Relaxed surfaces of CoV8 (C2/m)

Miller indices refer to the conventional cell with roughly a = 12.5 Å, b = 4.2 Å, c = 4.9 Å, beta = 115.2°. A slab's termination, or an adsorbate's site, needn't be the most stable one. Unless it was free, the lattice is the bulk crystal's, which may come from another functional.

A (010) slab with O added as an adsorbate (Co4OV32), relaxed in RPBE with the first 18 atoms held:
37
Lattice="4.9746 0 0 0.485 11.3764 0 0 0 20.8998" pbc="T T F"
V 2.231 1.336 6.136
V 4.577 2.565 6.114
V 1.832 3.886 6.087
V 4.09 5.08 6.078
V 1.369 6.297 6.078
V 3.628 7.49 6.087
V 0.883 8.811 6.114
V 3.229 10.04 6.136
Co 0 0 6.275
V 3.601 0.638 8.094
V 0.934 1.927 8.122
V 3.179 3.185 8.142
V 2.281 8.192 8.142
V 4.526 9.449 8.122
V 1.858 10.738 8.094
V 0.477 4.446 8.154
Co 2.73 5.688 8.183
V 4.983 6.931 8.154
Co 0 0 10.197
V 2.22 1.256 10.232
V 3.239 10.121 10.232
V 4.506 2.513 10.27
V 1.788 3.769 10.281
V 4.099 5.055 10.291
V 1.357 6.321 10.291
V 3.67 7.608 10.284
V 0.953 8.864 10.271
Co 2.727 5.688 12.131
V 3.503 0.69 12.336
V 0.867 1.796 12.339
V 3.106 3.194 12.284
V 0.508 4.377 12.28
V 4.947 6.999 12.278
V 2.354 8.184 12.285
V 4.591 9.579 12.339
V 1.955 10.688 12.335
O 5.458 11.374 13.319

A (010) slab with O added as an adsorbate (Co4OV32), relaxed in RPBE with the first 18 atoms held:
37
Lattice="4.9746 0 0 0.485 11.3764 0 0 0 20.8998" pbc="T T F"
V 2.231 1.336 6.136
V 4.577 2.565 6.114
V 1.832 3.886 6.087
V 4.09 5.08 6.078
V 1.369 6.297 6.078
V 3.628 7.49 6.087
V 0.883 8.811 6.114
V 3.229 10.04 6.136
Co 0 0 6.275
V 3.601 0.638 8.094
V 0.934 1.927 8.122
V 3.179 3.185 8.142
V 2.281 8.192 8.142
V 4.526 9.449 8.122
V 1.858 10.738 8.094
V 0.477 4.446 8.154
Co 2.73 5.688 8.183
V 4.983 6.931 8.154
V 0.917 8.854 10.241
Co 5.454 11.361 10.239
V 2.269 1.25 10.263
V 4.54 2.516 10.291
V 1.817 3.779 10.281
V 4.119 5.048 10.284
V 1.358 6.328 10.277
V 3.644 7.604 10.253
V 3.206 10.123 10.262
Co 2.753 5.711 12.138
V 1 1.843 12.346
V 0.575 4.429 12.254
V 4.932 7.018 12.262
V 2.293 8.228 12.296
V 1.778 10.656 12.27
V 3.585 0.595 12.374
V 3.231 3.302 12.389
V 4.529 9.477 12.352
O 2.596 1.784 13.444

A (010) slab with O added as an adsorbate (Co4OV32), relaxed in RPBE with the first 18 atoms held:
37
Lattice="4.9746 0 0 0.485 11.3764 0 0 0 20.8998" pbc="T T F"
V 2.231 1.336 6.136
V 4.577 2.565 6.114
V 1.832 3.886 6.087
V 4.09 5.08 6.078
V 1.369 6.297 6.078
V 3.628 7.49 6.087
V 0.883 8.811 6.114
V 3.229 10.04 6.136
Co 0 0 6.275
V 3.601 0.638 8.094
V 0.934 1.927 8.122
V 3.179 3.185 8.142
V 2.281 8.192 8.142
V 4.526 9.449 8.122
V 1.858 10.738 8.094
V 0.477 4.446 8.154
Co 2.73 5.688 8.183
V 4.983 6.931 8.154
V 2.258 1.241 10.224
Co 0.51 11.37 10.224
V 4.512 2.526 10.256
V 1.8 3.766 10.286
V 4.099 5.047 10.298
V 1.354 6.323 10.294
V 3.662 7.608 10.272
V 0.94 8.877 10.267
V 3.215 10.126 10.267
Co 2.743 5.664 12.136
V 3.706 0.55 12.312
V 0.929 1.86 12.31
V 0.519 4.395 12.269
V 4.953 7.007 12.262
V 2.307 8.226 12.301
V 4.598 9.481 12.328
V 3.173 3.13 12.353
V 1.9 10.754 12.374
O 2.356 1.267 13.405

A (010) slab with CO added as an adsorbate (CCo4OV32), relaxed in RPBE with the first 18 atoms held:
38
Lattice="4.9746 0 0 0.485 11.3764 0 0 0 20.8998" pbc="T T F"
V 2.231 1.336 6.136
V 4.577 2.565 6.114
V 1.832 3.886 6.087
V 4.09 5.08 6.078
V 1.369 6.297 6.078
V 3.628 7.49 6.087
V 0.883 8.811 6.114
V 3.229 10.04 6.136
Co 0 0 6.275
V 3.601 0.638 8.094
V 0.934 1.927 8.122
V 3.179 3.185 8.142
V 2.281 8.192 8.142
V 4.526 9.449 8.122
V 1.858 10.738 8.094
V 0.477 4.446 8.154
Co 2.73 5.688 8.183
V 4.983 6.931 8.154
Co 4.966 -0.001 10.242
V 2.254 1.25 10.27
V 4.538 2.537 10.276
V 1.82 3.78 10.292
V 4.124 5.055 10.286
V 1.362 6.325 10.272
V 3.656 7.594 10.25
V 0.913 8.858 10.256
V 3.184 10.109 10.271
Co 2.775 5.727 12.144
V 3.583 0.557 12.277
V 0.61 4.448 12.284
V 4.957 6.981 12.28
V 2.284 8.191 12.292
V 4.519 9.42 12.327
V 0.906 1.91 12.369
V 3.25 3.245 12.437
V 1.755 10.718 12.352
C 2.604 1.876 13.583
O 2.026 0.674 13.771

A (010) slab with CO added as an adsorbate (CCo4OV32), relaxed in RPBE with the first 18 atoms held:
38
Lattice="4.9746 0 0 0.485 11.3764 0 0 0 20.8998" pbc="T T F"
V 2.231 1.336 6.136
V 4.577 2.565 6.114
V 1.832 3.886 6.087
V 4.09 5.08 6.078
V 1.369 6.297 6.078
V 3.628 7.49 6.087
V 0.883 8.811 6.114
V 3.229 10.04 6.136
Co 0 0 6.275
V 3.601 0.638 8.094
V 0.934 1.927 8.122
V 3.179 3.185 8.142
V 2.281 8.192 8.142
V 4.526 9.449 8.122
V 1.858 10.738 8.094
V 0.477 4.446 8.154
Co 2.73 5.688 8.183
V 4.983 6.931 8.154
Co 4.965 0.004 10.19
V 2.242 1.243 10.226
V 4.127 5.043 10.219
V 3.587 7.602 10.232
V 3.165 10.135 10.246
V 4.534 2.514 10.251
V 1.815 3.782 10.27
V 0.876 8.872 10.28
V 1.309 6.351 10.419
Co 2.963 5.486 12.189
V 3.614 0.599 12.298
V 0.904 1.798 12.32
V 3.127 3.059 12.286
V 0.491 4.396 12.33
V 4.489 9.705 12.323
V 1.824 10.805 12.329
V 4.639 7.109 12.372
V 2.223 8.23 12.394
C 1.399 6.171 12.875
O 1.146 7.233 13.743
